Relaxed structures from a DFT study of the reaction SiI2* → SiI* + I* on Si-terminated C54-TiSi2(111) precovered with 17.6 Si per nm²

They can include metastable forms and reference structures, such as a clean host or a free molecule. Learned potentials proposed many of the starting structures, and made any amorphous part.

A slab (Si72Ti24), relaxed in rev-vdW-DF2 with the first 30 atoms held:
96
Lattice="11.8869 0 0 -3.2621 11.4608 0 0 0 25" pbc="T T F"
Si 0.07 2.651 6
Si 6.014 2.651 6
Si 2.945 6.471 6
Si 8.889 6.471 6
Si -0.123 10.292 6
Si 5.82 10.292 6
Si 3.042 1.896 6.934
Si 8.986 1.896 6.934
Si -0.026 5.716 6.934
Si 5.917 5.716 6.934
Si 2.849 9.536 6.934
Si 8.792 9.536 6.934
Ti 5.072 0.384 7.256
Ti 11.016 0.384 7.256
Ti 2.004 4.204 7.256
Ti 7.947 4.204 7.256
Ti -1.065 8.024 7.256
Ti 4.879 8.024 7.256
Ti -0.968 3.448 8.19
Ti 4.975 3.448 8.19
Ti 1.907 7.269 8.19
Ti 7.85 7.269 8.19
Ti -1.162 11.089 8.19
Ti 4.782 11.089 8.19
Si 1.062 1.936 8.512
Si 7.005 1.936 8.512
Si 3.937 5.757 8.512
Si 9.88 5.757 8.512
Si 0.868 9.577 8.512
Si 6.812 9.577 8.512
Si 4.002 1.177 9.422
Si 9.944 1.203 9.427
Si 0.959 5.044 9.406
Si 6.876 5.029 9.422
Si -2.132 8.819 9.441
Si 3.806 8.845 9.425
Si 2.891 3.447 9.627
Si 8.833 3.452 9.72
Si -0.15 7.268 9.713
Si 5.759 7.286 9.703
Si 2.725 11.117 9.736
Si 8.657 11.069 9.699
Si 0.014 2.69 10.599
Si 5.99 2.683 10.646
Si 2.831 6.495 10.63
Si -0.233 10.296 10.641
Si 8.749 6.474 10.671
Si 5.769 10.329 10.717
Ti -1.062 4.986 10.912
Ti 2.009 1.146 11.03
Ti 4.868 4.965 10.983
Ti 1.799 8.811 11.012
Ti 7.995 1.177 11.107
Ti 7.778 8.791 11.071
Ti 1.935 4.197 11.849
Ti 10.97 0.416 11.916
Si 3.949 2.693 11.93
Ti -1.229 7.943 11.947
Ti 4.965 0.36 12.031
Ti 4.707 8.017 11.984
Si 9.941 2.779 12.089
Ti 7.786 4.196 12.065
Si 6.739 6.545 12.125
Si 3.728 10.357 12.123
Si 0.891 6.532 12.235
Si -2.179 10.322 12.188
Si 0.87 2.083 13.103
Si 3.635 5.801 13.13
Si 9.719 5.753 13.066
Si 0.489 9.598 13.137
Si -0.103 4.336 13.225
Si 6.789 9.821 13.205
Si 6.997 1.832 13.355
Si 5.511 4.183 13.357
Si 2.521 8.129 13.353
Si 2.813 0.44 13.502
Si 8.572 8.202 13.692
Si 9.367 1.04 13.775
Si 9.229 3.506 14.324
Si 4.359 2.1 14.365
Si 2.619 3.777 14.443
Si 4.871 9.365 14.432
Si 7.399 6.214 14.481
Si 2.998 10.847 14.5
Si 5.163 7.026 14.622
Si -0.641 7.337 14.556
Si -2.131 10.662 14.662
Si 11.557 1.05 14.913
Si 7.095 3.894 15.125
Si 1.665 7.053 15.278
Si -1.004 4.905 15.358
Si 1.34 9.39 15.396
Si 6.277 1.519 15.662
Si 0.65 3.105 15.82
Si 3.518 5.621 15.825
Si -2.276 8.626 15.864
